Relaxed structures from a DFT study of Rh on Pt's site in free-standing monolayer 1T-PtS2

They can include metastable forms and reference structures, such as a clean host or a free molecule. Learned potentials proposed many of the starting structures, and made any amorphous part.

A slab (Pt24RhS50, charge +2, net moment 1 μB), relaxed in r2SCAN+rVV10:
75
Lattice="17.6178 0 0 -8.8089 15.2574 0 0 0 18" pbc="T T F"
S 15.778 0.973 7.615
S 12.299 1.003 7.722
S -3.535 10.178 7.747
S 1.734 13.21 7.742
S 5.251 13.196 7.705
S -5.317 13.266 7.746
S 5.271 1.031 7.774
S 8.789 1.017 7.763
S 1.725 1.073 7.764
S 0.043 4.024 7.771
S 14.156 4.013 7.772
S 3.519 4.065 7.787
S 7.051 4.081 7.767
S 10.584 4.073 7.762
S -1.746 7.091 7.757
S 1.751 7.104 7.781
S 5.292 7.123 7.763
S 8.825 7.142 7.772
S 12.358 7.112 7.772
S -0.018 10.163 7.753
S 3.508 10.163 7.753
S 7.049 10.203 7.767
S 10.56 10.214 7.781
S -1.781 13.229 7.75
S 8.768 13.342 7.804
Pt 5.268 15.233 8.922
Pt 3.492 0.041 9.004
Pt 7.032 0.002 9.005
Rh 17.488 0.213 9
Pt 15.926 2.925 9
Pt 12.348 3.03 8.977
Pt 5.3 3.063 9.019
Pt 8.814 3.057 9.004
Pt 0.006 6.077 9.027
Pt 3.535 6.111 9.022
Pt 7.061 6.117 9.009
Pt 10.583 6.108 9.012
Pt 14.116 6.061 9.001
Pt -1.777 9.144 8.992
Pt 1.75 9.151 9.001
Pt 5.286 9.165 9
Pt 8.803 9.18 9.013
Pt 12.325 9.163 9.001
Pt -3.548 12.221 8.99
Pt -0.025 12.199 8.996
Pt 3.502 12.197 8.987
Pt 7.022 12.251 9
Pt 10.528 12.274 9.001
Pt 1.746 15.249 8.982
Pt 1.787 3.054 9.081
S 10.587 2.033 10.224
S 14.109 1.972 10.231
S -1.749 5.001 10.229
S 12.346 5.054 10.245
S -3.534 8.108 10.23
S -0.016 8.126 10.242
S 3.529 8.152 10.243
S -5.322 11.217 10.221
S -1.794 11.183 10.232
S 1.745 11.189 10.238
S 5.276 11.204 10.231
S -3.557 14.25 10.237
S -0.009 14.235 10.241
S 3.527 14.24 10.218
S -7.137 14.331 10.195
S 7.009 14.294 10.245
S 3.559 2.047 10.299
S 7.058 2.041 10.252
S 1.786 5.106 10.281
S 5.306 5.101 10.263
S 8.821 5.094 10.252
S 10.567 8.148 10.255
S 7.048 8.154 10.254
S 8.783 11.234 10.256
S 0.072 2.077 10.385

A slab (Pt24RhS50, net moment 1 μB), relaxed in r2SCAN+rVV10:
75
Lattice="17.6178 0 0 -8.8089 15.2574 0 0 0 18" pbc="T T F"
S 15.843 1.023 7.744
S 0.002 4.076 7.748
S 14.085 4.077 7.74
S 10.573 10.159 7.74
S -5.278 13.221 7.747
S 8.807 13.209 7.744
S 1.759 1.016 7.799
S 5.297 1.021 7.752
S 8.811 1.012 7.766
S 12.326 1.016 7.751
S 3.532 4.077 7.752
S 7.047 4.069 7.759
S 10.567 4.068 7.752
S -1.759 7.123 7.759
S 1.764 7.125 7.765
S 5.282 7.124 7.767
S 8.806 7.118 7.753
S 12.333 7.12 7.751
S -3.52 10.172 7.758
S 0.004 10.174 7.766
S 3.524 10.176 7.77
S 7.043 10.167 7.752
S -1.756 13.223 7.764
S 1.766 13.221 7.77
S 5.283 13.222 7.757
Rh 8.798 15.252 8.901
Pt 7.047 0 9.008
Pt 10.576 0.001 9.009
Pt 14.095 -0.002 8.994
Pt -1.763 3.053 8.978
Pt 1.759 3.058 8.99
Pt 5.286 3.052 9.002
Pt 8.809 3.051 9.003
Pt 12.332 3.052 8.992
Pt -3.524 6.103 8.996
Pt 0 6.104 9.005
Pt 3.524 6.103 9.009
Pt 7.047 6.104 9.003
Pt 10.57 6.103 8.996
Pt -5.286 9.154 8.996
Pt -1.761 9.155 9.006
Pt 1.763 9.156 9.014
Pt 5.289 9.158 9.01
Pt 8.81 9.154 8.993
Pt -7.047 12.205 8.978
Pt -3.523 12.205 9.004
Pt 0.002 12.207 9.014
Pt 3.528 12.209 9.018
Pt 7.046 12.208 8.994
Pt -5.281 15.252 8.989
S -0.01 2.017 10.21
S 3.521 2.033 10.241
S 10.575 2.038 10.248
S 14.1 2.037 10.23
S -1.764 5.084 10.242
S 8.81 5.087 10.243
S 12.333 5.085 10.239
S -3.525 8.137 10.247
S 7.052 8.139 10.249
S 10.571 8.138 10.239
S -5.288 11.188 10.241
S 8.814 11.192 10.23
S -7.067 14.241 10.209
S -3.525 14.238 10.25
S 7.064 14.251 10.228
S 7.046 2.035 10.251
S 1.759 5.086 10.251
S 5.286 5.084 10.252
S -0.001 8.136 10.254
S 3.525 8.138 10.259
S -1.764 11.189 10.254
S 1.763 11.19 10.26
S 5.291 11.191 10.26
S 0.001 14.242 10.258
S 3.528 14.244 10.259

A slab (Pt24RhS50, charge +1, net moment 2 μB), relaxed in r2SCAN+rVV10:
75
Lattice="17.6178 0 0 -8.8089 15.2574 0 0 0 18" pbc="T T F"
S 15.801 1.051 7.692
S 1.75 1.022 7.809
S 5.301 1.022 7.781
S 8.81 1.008 7.812
S 12.324 1.018 7.79
S -0.004 4.072 7.788
S 3.518 4.075 7.803
S 7.045 4.072 7.798
S 10.566 4.071 7.795
S 14.089 4.077 7.79
S -1.757 7.121 7.814
S 1.755 7.119 7.82
S 5.275 7.126 7.817
S 8.805 7.12 7.799
S 12.34 7.125 7.813
S -3.519 10.17 7.805
S 0 10.172 7.816
S 3.521 10.177 7.82
S 7.038 10.172 7.803
S 10.574 10.156 7.781
S -5.279 13.22 7.762
S -1.758 13.22 7.804
S 1.765 13.218 7.814
S 5.281 13.225 7.788
S 8.798 13.23 7.811
Rh 17.537 0.046 8.858
Pt 3.521 0.002 8.998
Pt 7.043 -0.001 9.047
Pt 10.577 0.003 9.049
Pt 14.1 0.011 9.019
Pt 1.754 3.043 9.032
Pt 15.848 3.043 9.019
Pt 5.286 3.052 9.038
Pt 8.807 3.052 9.043
Pt 12.328 3.054 9.033
Pt 7.044 6.104 9.047
Pt 10.569 6.105 9.043
Pt 14.094 6.097 9.049
Pt -5.287 9.158 9.048
Pt 8.808 9.153 9.039
Pt -3.528 12.208 9.039
Pt 7.051 12.216 9.033
Pt 10.568 12.207 8.999
Pt -0.003 6.095 9.064
Pt 3.522 6.1 9.058
Pt -1.764 9.155 9.06
Pt 1.762 9.154 9.064
Pt 5.287 9.157 9.058
Pt -0.001 12.207 9.06
Pt 3.529 12.212 9.064
S -7.104 14.274 10.206
S -0.016 2.008 10.261
S 3.522 2.023 10.27
S 7.042 2.037 10.287
S 10.574 2.041 10.288
S 14.094 2.035 10.274
S -1.765 5.067 10.292
S 1.76 5.068 10.3
S 5.287 5.08 10.296
S 8.808 5.086 10.284
S 12.328 5.08 10.288
S -3.529 8.135 10.301
S -0.002 8.133 10.303
S 3.526 8.135 10.308
S 7.053 8.138 10.296
S 10.566 8.14 10.288
S -5.301 11.206 10.274
S -1.772 11.195 10.299
S 1.765 11.192 10.303
S 5.299 11.198 10.301
S 8.818 11.195 10.271
S -3.546 14.246 10.274
S 0 14.246 10.3
S 3.54 14.253 10.291
S 7.063 14.266 10.262

A slab (Pt24RhS50, charge +1), relaxed in r2SCAN+rVV10:
75
Lattice="17.6178 0 0 -8.8089 15.2574 0 0 0 18" pbc="T T F"
S 15.885 1.119 7.629
S 0.005 4.105 7.706
S 14.073 4.111 7.696
S -1.768 7.149 7.736
S 12.317 7.135 7.747
S -3.537 10.184 7.745
S 0.004 10.187 7.75
S -5.331 13.222 7.746
S -1.764 13.227 7.745
S 1.656 0.98 7.8
S 5.256 0.999 7.769
S 8.838 0.995 7.772
S 12.427 0.988 7.776
S 7.041 4.04 7.771
S 3.508 4.051 7.763
S 10.575 4.05 7.757
S 1.764 7.134 7.754
S 5.282 7.105 7.766
S 8.798 7.106 7.764
S 3.535 10.183 7.779
S 7.038 10.163 7.788
S 10.547 10.179 7.769
S 1.801 13.222 7.753
S 5.351 13.201 7.774
S 8.729 13.201 7.764
Pt -1.767 3.095 8.92
Pt 14.26 -0.001 9.001
Pt 1.718 3.036 8.98
Pt 5.265 3.034 9.011
Pt 8.816 3.034 9.01
Pt 12.361 3.047 8.977
Pt -3.53 6.125 8.976
Pt -0.007 6.122 8.98
Pt 3.511 6.09 9.001
Pt 7.04 6.079 9.01
Pt 10.569 6.092 8.996
Pt 5.281 9.13 9.022
Pt 8.802 9.132 9.017
Pt -1.767 9.175 8.989
Pt 1.762 9.162 9.002
Pt 12.321 9.163 8.995
Pt -3.541 12.218 8.984
Pt 0.009 12.219 8.989
Pt 3.555 12.209 9.024
Pt 10.53 12.215 9.011
Pt -5.353 15.254 8.995
Pt -1.766 15.255 8.999
Pt 1.821 15.256 9
Rh 8.591 15.254 8.998
Pt 7.047 12.161 9.078
S 3.474 2.028 10.244
S 10.608 2.033 10.246
S -0.083 2.051 10.23
S 14.157 2.056 10.226
S -1.771 5.093 10.21
S 1.737 5.072 10.225
S 8.811 5.067 10.249
S 12.342 5.073 10.22
S -3.526 8.15 10.233
S -0.009 8.148 10.235
S 10.572 8.121 10.243
S -5.3 11.204 10.233
S -1.766 11.215 10.227
S 1.769 11.204 10.242
S -7.15 14.272 10.19
S -3.555 14.254 10.224
S 0.029 14.258 10.227
S 3.619 14.268 10.224
S 7.042 2.026 10.251
S 5.27 5.067 10.251
S 3.509 8.119 10.252
S 7.041 8.106 10.262
S 5.269 11.145 10.302
S 8.818 11.149 10.289
S 7.076 14.136 10.371

A slab (Pt24RhS50, charge +1, net moment 2 μB), relaxed in HSE06:
75
Lattice="17.6268 0 0 -8.8134 15.2653 0 0 0 18" pbc="T T F"
S 15.795 1.061 7.708
S 1.753 1.022 7.831
S 5.314 1.019 7.794
S 8.816 1.008 7.83
S 12.324 1.021 7.81
S -0.009 4.079 7.804
S 3.521 4.081 7.818
S 7.049 4.075 7.814
S 10.568 4.075 7.811
S 14.089 4.085 7.808
S -1.757 7.126 7.839
S 1.758 7.126 7.844
S 5.276 7.131 7.838
S 8.808 7.122 7.815
S 12.348 7.127 7.83
S -3.513 10.17 7.827
S 0.005 10.175 7.846
S 3.523 10.182 7.845
S 7.041 10.176 7.822
S 10.588 10.15 7.794
S -5.269 13.217 7.769
S -1.75 13.222 7.827
S 1.767 13.225 7.84
S 5.281 13.234 7.808
S 8.806 13.228 7.828
Rh 17.538 0.044 8.812
Pt 14.095 0.018 9.018
Pt 1.755 3.045 9.017
Pt 5.291 3.053 9.031
Pt 8.811 3.054 9.04
Pt 12.328 3.06 9.032
Pt 15.844 3.056 9.016
Pt 7.048 6.107 9.046
Pt 10.574 6.108 9.04
Pt -5.283 9.157 9.047
Pt 8.816 9.154 9.033
Pt -7.043 12.202 8.982
Pt -3.522 12.21 9.036
Pt 7.057 12.221 9.023
Pt -5.28 15.263 8.979
Pt -1.759 15.263 9.046
Pt 10.58 0.003 9.053
Pt -3.526 6.104 9.053
Pt -0.002 6.101 9.062
Pt 3.524 6.104 9.06
Pt -1.76 9.158 9.066
Pt 1.765 9.159 9.071
Pt 5.29 9.162 9.062
Pt 0.004 12.212 9.065
Pt 3.532 12.219 9.065
S -7.116 14.282 10.145
S -0.028 1.99 10.207
S 3.524 2.019 10.236
S -5.305 11.211 10.246
S 8.83 11.2 10.24
S -3.55 14.255 10.244
S 7.077 14.292 10.215
S 7.046 2.038 10.263
S 10.575 2.044 10.267
S 14.092 2.043 10.253
S -1.765 5.07 10.274
S 1.759 5.06 10.273
S 5.291 5.079 10.271
S 8.812 5.089 10.262
S 12.331 5.086 10.267
S -3.529 8.139 10.285
S 0.002 8.133 10.292
S 3.533 8.137 10.29
S 7.061 8.142 10.273
S 10.572 8.143 10.264
S -1.771 11.201 10.283
S 1.772 11.199 10.292
S 5.312 11.211 10.277
S 0.001 14.254 10.283
S 3.543 14.262 10.275

A slab (Pt24RhS50, charge +1), relaxed in HSE06:
75
Lattice="17.6268 0 0 -8.8134 15.2653 0 0 0 18" pbc="T T F"
S 15.903 1.138 7.629
S 0.005 4.117 7.727
S 14.081 4.122 7.716
S 1.631 0.98 7.823
S 5.248 0.992 7.797
S 8.849 0.989 7.796
S 12.459 0.984 7.797
S 3.499 4.047 7.781
S 7.042 4.034 7.787
S 10.587 4.048 7.773
S 1.758 7.143 7.777
S 5.279 7.107 7.778
S 8.803 7.107 7.775
S 12.325 7.145 7.769
S -1.771 7.161 7.767
S -3.542 10.196 7.778
S 0 10.197 7.782
S 3.531 10.19 7.801
S 7.039 10.168 7.805
S 10.552 10.188 7.792
S -5.345 13.233 7.776
S -1.769 13.234 7.775
S 1.805 13.23 7.779
S 5.36 13.207 7.795
S 8.719 13.209 7.786
Pt -1.767 3.108 8.918
Pt 3.439 0 9.002
Pt 7.044 0 9.002
Pt 10.646 0 9.002
Pt 14.294 0 9.001
Rh 17.374 0.001 9
Pt 1.711 3.042 8.986
Pt 5.263 3.034 9.01
Pt 8.823 3.034 9.006
Pt 12.372 3.05 8.978
Pt -3.534 6.133 8.981
Pt -0.009 6.131 8.986
Pt 3.509 6.092 8.997
Pt 7.042 6.079 8.999
Pt 10.574 6.095 8.99
Pt 5.279 9.132 9.017
Pt 8.805 9.134 9.012
Pt -1.771 9.186 9
Pt 1.761 9.171 9.008
Pt 12.322 9.173 9.002
Pt -3.55 12.231 8.993
Pt 0.01 12.231 8.997
Pt 3.56 12.215 9.023
Pt 10.525 12.223 9.013
Pt 7.047 12.157 9.081
S 3.468 2.033 10.227
S 7.045 2.032 10.228
S 10.618 2.036 10.223
S -0.094 2.056 10.214
S 14.173 2.059 10.206
S -1.775 5.098 10.193
S 1.738 5.078 10.207
S 5.271 5.07 10.223
S 8.814 5.07 10.218
S 12.345 5.076 10.198
S 3.512 8.121 10.229
S 7.042 8.105 10.231
S 10.571 8.122 10.221
S -3.534 8.158 10.221
S -0.009 8.157 10.223
S -5.315 11.217 10.22
S -1.771 11.23 10.215
S 1.775 11.216 10.227
S -7.184 14.285 10.177
S -3.566 14.272 10.207
S 0.036 14.276 10.207
S 3.646 14.28 10.205
S 5.268 11.143 10.284
S 8.819 11.146 10.272
S 7.092 14.128 10.371

A slab (Pt24RhS50, charge +1, net moment 2 μB), relaxed in HSE06:
75
Lattice="17.6268 0 0 -8.8134 15.2653 0 0 0 18" pbc="T T F"
S 15.863 1.06 7.695
S 10.579 4.064 7.738
S 14.094 4.094 7.713
S 12.337 7.137 7.738
S 5.292 1.007 7.781
S 8.834 1.001 7.77
S 12.383 0.997 7.763
S 0.016 4.092 7.761
S 3.519 4.067 7.787
S 7.049 4.06 7.763
S -1.752 7.141 7.762
S 1.768 7.134 7.79
S 5.279 7.121 7.782
S 8.804 7.123 7.752
S -3.521 10.192 7.763
S 0.01 10.184 7.786
S 3.527 10.181 7.807
S 7.035 10.179 7.791
S 10.565 10.184 7.757
S -5.289 13.234 7.766
S -1.75 13.229 7.773
S 1.785 13.22 7.786
S 5.305 13.212 7.798
S 8.745 13.223 7.789
S 1.697 1.005 7.903
Pt -1.774 3.078 8.941
Pt 3.531 0.004 9.004
Pt 7.07 0.001 8.996
Pt 10.611 0 8.994
Rh 17.477 0.007 9.01
Pt 8.825 3.049 8.978
Pt 1.747 3.061 9.017
Pt 5.295 3.051 9
Pt 12.352 3.055 8.955
Pt -3.527 6.118 8.963
Pt -0.002 6.118 8.999
Pt 3.524 6.104 9.013
Pt 7.052 6.099 8.988
Pt 10.578 6.104 8.961
Pt 5.285 9.147 9.02
Pt 8.81 9.149 8.987
Pt -5.291 9.164 8.972
Pt -1.764 9.168 8.994
Pt 1.763 9.162 9.021
Pt -3.521 12.217 8.992
Pt 0.01 12.217 9.008
Pt 3.535 12.209 9.031
Pt 10.555 12.208 8.983
Pt 5.337 15.263 8.996
Pt 7.035 12.187 9.05
S -7.12 14.264 10.092
S 3.53 2.041 10.236
S 7.068 2.04 10.218
S 10.6 2.046 10.201
S -0.065 2.057 10.216
S 14.121 2.052 10.191
S -1.779 5.09 10.194
S 1.754 5.091 10.233
S 5.296 5.078 10.222
S 8.826 5.083 10.197
S 12.341 5.085 10.176
S -3.536 8.144 10.199
S -0.012 8.145 10.23
S 3.523 8.13 10.244
S 7.061 8.125 10.221
S 10.581 8.131 10.194
S -5.296 11.196 10.204
S -1.766 11.204 10.222
S 1.763 11.2 10.246
S 8.823 11.17 10.232
S -3.517 14.258 10.217
S 0.022 14.263 10.218
S 3.566 14.265 10.227
S 5.275 11.167 10.273
S 7.043 14.198 10.305

A slab (Pt24RhS50, net moment 1 μB), relaxed in HSE06:
75
Lattice="17.6268 0 0 -8.8134 15.2653 0 0 0 18" pbc="T T F"
S 15.83 1.023 7.737
S 8.801 13.197 7.736
S 5.305 1.023 7.801
S 8.817 1.012 7.814
S 12.336 1.009 7.798
S 0.005 4.08 7.772
S 3.539 4.083 7.8
S 7.05 4.07 7.808
S 10.567 4.066 7.791
S 14.084 4.079 7.763
S -1.76 7.127 7.783
S 1.771 7.132 7.801
S 5.285 7.129 7.814
S 8.805 7.118 7.791
S 12.334 7.121 7.777
S -3.521 10.178 7.783
S 0.008 10.181 7.802
S 3.528 10.183 7.815
S 7.042 10.178 7.798
S 10.574 10.158 7.764
S -5.278 13.23 7.773
S -1.752 13.233 7.802
S 1.77 13.229 7.815
S 5.286 13.229 7.802
S 1.747 1.008 7.892
Rh 8.783 15.247 8.88
Pt 10.583 0 9.036
Pt 14.107 0 9.016
Pt 1.759 3.064 9.008
Pt 5.29 3.054 9.032
Pt 8.814 3.052 9.03
Pt 12.338 3.054 9.007
Pt 15.856 3.051 8.971
Pt -0.002 6.109 9.01
Pt 3.526 6.111 9.034
Pt 7.05 6.107 9.029
Pt 10.575 6.105 9.01
Pt 14.099 6.107 9
Pt -1.763 9.159 9.013
Pt 1.764 9.162 9.033
Pt 5.292 9.165 9.036
Pt 8.814 9.158 9.007
Pt 12.338 9.157 9
Pt -3.524 12.21 9.01
Pt 0.004 12.212 9.033
Pt 3.531 12.215 9.042
Pt 7.054 12.217 9.016
Pt 10.57 12.207 8.972
Pt -5.281 15.256 9.008
Pt -1.758 15.263 9.034
S -0.028 2.007 10.179
S 3.522 2.033 10.247
S 14.112 2.044 10.218
S -1.767 5.082 10.219
S 1.753 5.087 10.242
S 8.818 5.091 10.247
S 12.342 5.09 10.227
S -3.527 8.14 10.23
S -0.005 8.138 10.243
S 10.579 8.143 10.227
S -5.296 11.195 10.219
S -1.769 11.192 10.244
S 8.826 11.199 10.218
S -7.089 14.238 10.18
S -3.532 14.24 10.243
S 7.082 14.265 10.229
S 7.051 2.035 10.26
S 10.584 2.04 10.251
S 5.288 5.089 10.259
S 3.525 8.145 10.262
S 7.059 8.146 10.251
S 1.763 11.195 10.263
S 5.298 11.202 10.264
S 0.003 14.246 10.262
S 3.537 14.252 10.264

A slab (Pt24RhS50, charge +2, net moment 1 μB), relaxed in HSE06:
75
Lattice="17.6268 0 0 -8.8134 15.2653 0 0 0 18" pbc="T T F"
S 15.874 1.132 7.612
S 0.012 4.134 7.72
S 14.106 4.114 7.736
S 1.595 0.992 7.83
S 5.224 0.99 7.798
S 8.839 0.985 7.793
S 12.451 0.984 7.792
S 7.041 4.033 7.779
S 10.595 4.044 7.773
S 3.495 4.056 7.776
S 5.293 7.118 7.764
S 8.82 7.103 7.768
S 12.345 7.139 7.784
S -1.757 7.162 7.779
S 1.765 7.156 7.77
S -3.532 10.19 7.786
S 0.003 10.201 7.785
S 3.54 10.199 7.795
S 7.067 10.181 7.794
S 10.579 10.169 7.791
S -5.348 13.231 7.77
S -1.776 13.232 7.778
S 1.804 13.229 7.78
S 5.369 13.213 7.789
S 8.747 13.225 7.799
Pt -1.747 3.1 8.916
Pt 3.414 0.002 9
Pt 7.031 0.002 8.999
Pt 10.637 0.002 8.999
Pt 14.283 0.002 9
Rh 17.319 0.002 9
Pt 5.26 3.039 9.003
Pt 8.821 3.033 9
Pt 12.378 3.049 8.978
Pt 1.715 3.071 8.995
Pt -3.518 6.126 8.993
Pt 0.01 6.141 8.992
Pt 3.526 6.108 8.984
Pt 7.051 6.081 8.987
Pt 10.583 6.089 8.993
Pt 5.296 9.143 9.006
Pt 8.823 9.128 9.006
Pt -5.287 9.161 9.015
Pt -1.762 9.189 9.011
Pt 1.77 9.18 9.005
Pt -3.554 12.23 8.996
Pt 0.008 12.236 8.998
Pt 3.564 12.221 9.021
Pt 10.528 12.198 9.004
Pt 7.067 12.169 9.083
S -0.066 2.045 10.201
S 3.466 2.038 10.229
S 7.038 2.037 10.221
S 10.618 2.04 10.218
S 14.182 2.057 10.21
S -1.747 5.089 10.204
S 1.765 5.101 10.208
S 5.281 5.079 10.212
S 8.817 5.069 10.213
S 12.353 5.07 10.203
S 3.532 8.131 10.214
S 7.056 8.107 10.219
S 10.578 8.113 10.229
S -3.52 8.151 10.234
S 0.007 8.166 10.23
S -5.319 11.213 10.222
S -1.771 11.236 10.22
S 1.781 11.225 10.225
S -7.218 14.277 10.169
S -3.589 14.279 10.201
S 0.026 14.284 10.205
S 3.638 14.285 10.206
S 8.826 11.135 10.279
S 5.292 11.155 10.262
S 7.06 14.138 10.388

A slab (Pt24RhS50, charge -1), relaxed in r2SCAN+rVV10:
75
Lattice="17.6178 0 0 -8.8089 15.2574 0 0 0 18" pbc="T T F"
S -1.766 7.116 7.747
S 1.766 7.116 7.747
S -3.529 10.17 7.747
S 0 10.172 7.74
S 3.53 10.17 7.748
S -1.763 13.229 7.747
S 1.764 13.229 7.748
S 1.756 1.014 7.767
S 5.292 1.025 7.755
S 8.809 1.025 7.757
S 12.326 1.024 7.755
S 15.861 1.014 7.768
S 0 4.061 7.758
S 3.534 4.071 7.755
S 7.051 4.071 7.767
S 10.568 4.071 7.767
S 14.085 4.071 7.755
S 5.293 7.116 7.757
S 8.809 7.116 7.767
S 12.326 7.116 7.757
S 7.05 10.162 7.756
S 10.568 10.162 7.755
S -5.292 13.227 7.758
S 5.292 13.227 7.759
S 8.809 13.229 7.768
Rh 0 0 9.001
Pt 3.517 0 9
Pt 7.046 0 9
Pt 10.572 0 9
Pt 14.101 0 9.002
Pt -1.758 3.046 9.001
Pt 1.759 3.046 9
Pt 5.283 3.05 9.007
Pt 12.335 3.05 9.008
Pt 8.809 3.051 9.012
Pt -3.523 6.102 9
Pt 0 6.1 8.993
Pt 3.523 6.102 9
Pt 7.047 6.103 9.012
Pt 10.571 6.103 9.012
Pt -5.285 9.155 9
Pt -1.762 9.154 8.988
Pt 1.762 9.154 8.988
Pt 5.286 9.155 9.001
Pt 8.809 9.157 9.008
Pt -7.05 12.212 9.001
Pt -3.526 12.207 8.993
Pt 0 12.206 8.988
Pt 3.526 12.207 8.993
Pt 7.051 12.212 9.001
S 0 2.029 10.235
S 3.518 2.031 10.242
S 14.1 2.031 10.243
S -1.758 5.096 10.246
S 1.759 5.096 10.245
S -3.516 8.141 10.243
S 0 8.141 10.233
S 3.517 8.141 10.243
S -5.275 11.186 10.245
S -1.758 11.187 10.233
S 1.758 11.187 10.234
S 5.275 11.186 10.246
S 8.809 11.196 10.243
S -7.052 14.243 10.234
S -3.516 14.233 10.245
S 0 14.232 10.243
S 3.516 14.233 10.246
S 7.052 14.243 10.235
S 7.046 2.028 10.253
S 10.572 2.028 10.253
S 5.28 5.087 10.253
S 8.809 5.086 10.26
S 12.339 5.088 10.253
S 7.043 8.141 10.253
S 10.575 8.141 10.253

A slab (Pt24RhS50, charge -1), relaxed in HSE06:
75
Lattice="17.6268 0 0 -8.8134 15.2653 0 0 0 18" pbc="T T F"
S 1.76 1.016 7.785
S 5.295 1.026 7.775
S 8.814 1.026 7.778
S 12.332 1.026 7.776
S 15.866 1.016 7.785
S 0 4.063 7.777
S 3.536 4.073 7.774
S 7.055 4.073 7.789
S 10.573 4.073 7.79
S 14.091 4.072 7.775
S -1.768 7.119 7.765
S 1.768 7.119 7.766
S 5.296 7.12 7.778
S 8.814 7.12 7.79
S 12.331 7.119 7.778
S -3.532 10.175 7.766
S 0 10.177 7.758
S 3.532 10.175 7.767
S 7.054 10.167 7.776
S 10.572 10.167 7.776
S -5.295 13.234 7.778
S -1.764 13.237 7.766
S 1.765 13.237 7.767
S 5.295 13.234 7.779
S 8.813 13.233 7.786
Rh 0 0 8.998
Pt 3.518 0 8.999
Pt 7.05 0 9
Pt 10.577 0 9
Pt 14.109 0 9
Pt -1.759 3.047 8.999
Pt 1.759 3.047 8.998
Pt 5.285 3.051 9.008
Pt 8.814 3.053 9.014
Pt 12.342 3.051 9.008
Pt -3.525 6.105 8.999
Pt 0 6.103 8.99
Pt 3.525 6.105 8.999
Pt 7.051 6.106 9.014
Pt 10.577 6.106 9.014
Pt -5.289 9.16 9
Pt -1.763 9.159 8.985
Pt 1.763 9.159 8.986
Pt 5.289 9.16 9.001
Pt 8.814 9.162 9.009
Pt -7.054 12.219 8.999
Pt -3.528 12.214 8.991
Pt 0 12.213 8.986
Pt 3.528 12.214 8.992
Pt 7.055 12.218 9
S 0 2.033 10.212
S 3.518 2.031 10.22
S 7.049 2.029 10.233
S 10.578 2.029 10.234
S 14.109 2.031 10.221
S -1.759 5.098 10.223
S 1.759 5.098 10.223
S 5.281 5.09 10.233
S 8.814 5.088 10.242
S 12.346 5.09 10.233
S -3.518 8.146 10.221
S 0 8.145 10.21
S 3.518 8.146 10.221
S 7.046 8.146 10.234
S 10.581 8.146 10.234
S -5.278 11.193 10.224
S -1.76 11.193 10.21
S 1.759 11.193 10.211
S 5.278 11.193 10.225
S 8.814 11.203 10.222
S -7.054 14.25 10.213
S -3.519 14.24 10.224
S 0 14.239 10.222
S 3.519 14.24 10.225
S 7.054 14.249 10.213

A slab (Pt24RhS50, charge -2, net moment 1 μB), relaxed in r2SCAN+rVV10:
75
Lattice="17.6178 0 0 -8.8089 15.2574 0 0 0 18" pbc="T T F"
S 1.766 7.116 7.747
S 0.042 10.197 7.713
S 3.505 10.185 7.731
S -1.763 13.228 7.748
S 1.764 13.198 7.73
S 1.757 1.014 7.771
S 5.291 1.025 7.758
S 8.808 1.027 7.759
S 12.331 1.025 7.753
S 15.863 1.017 7.772
S -0.003 4.059 7.763
S 3.533 4.069 7.757
S 7.053 4.072 7.772
S 10.567 4.068 7.786
S 14.084 4.074 7.764
S -1.769 7.11 7.751
S 5.292 7.114 7.757
S 8.807 7.118 7.786
S 12.327 7.117 7.779
S -3.534 10.17 7.753
S 7.054 10.166 7.753
S 10.57 10.161 7.763
S -5.294 13.226 7.764
S 5.292 13.227 7.757
S 8.812 13.23 7.772
Rh 0 0 9.006
Pt 3.518 0 9.005
Pt 7.048 0 9.002
Pt 10.574 0.011 9.001
Pt 14.101 0 9.002
Pt 1.758 3.047 9.005
Pt 8.81 3.046 9.024
Pt 12.331 3.043 9.02
Pt 15.857 3.047 9.009
Pt 5.283 3.051 9.013
Pt -3.52 6.108 9.016
Pt -0.001 6.101 8.996
Pt 3.524 6.104 9.001
Pt 7.043 6.107 9.023
Pt 10.569 6.102 9.03
Pt -5.28 9.156 9.015
Pt -1.769 9.15 8.99
Pt 1.762 9.157 8.984
Pt 5.296 9.151 9
Pt 8.802 9.158 9.019
Pt -7.051 12.21 9.009
Pt -3.526 12.206 8.997
Pt 0.002 12.205 8.985
Pt 3.525 12.207 8.989
Pt 7.051 12.212 9.002
S 0.001 2.029 10.241
S 3.517 2.031 10.248
S 14.099 2.027 10.249
S 1.761 5.096 10.249
S 0.002 8.145 10.227
S 3.517 8.143 10.239
S -1.753 11.188 10.229
S 1.759 11.187 10.229
S 5.274 11.186 10.24
S 8.805 11.197 10.249
S -7.051 14.244 10.242
S 0.001 14.232 10.24
S 3.516 14.232 10.24
S 7.052 14.243 10.24
S 7.043 2.026 10.259
S 10.568 2.056 10.287
S -1.756 5.097 10.254
S 5.275 5.088 10.259
S 8.81 5.086 10.28
S 12.334 5.089 10.273
S -3.552 8.121 10.286
S 7.064 8.126 10.286
S 10.573 8.138 10.273
S -5.273 11.189 10.255
S -3.515 14.234 10.25
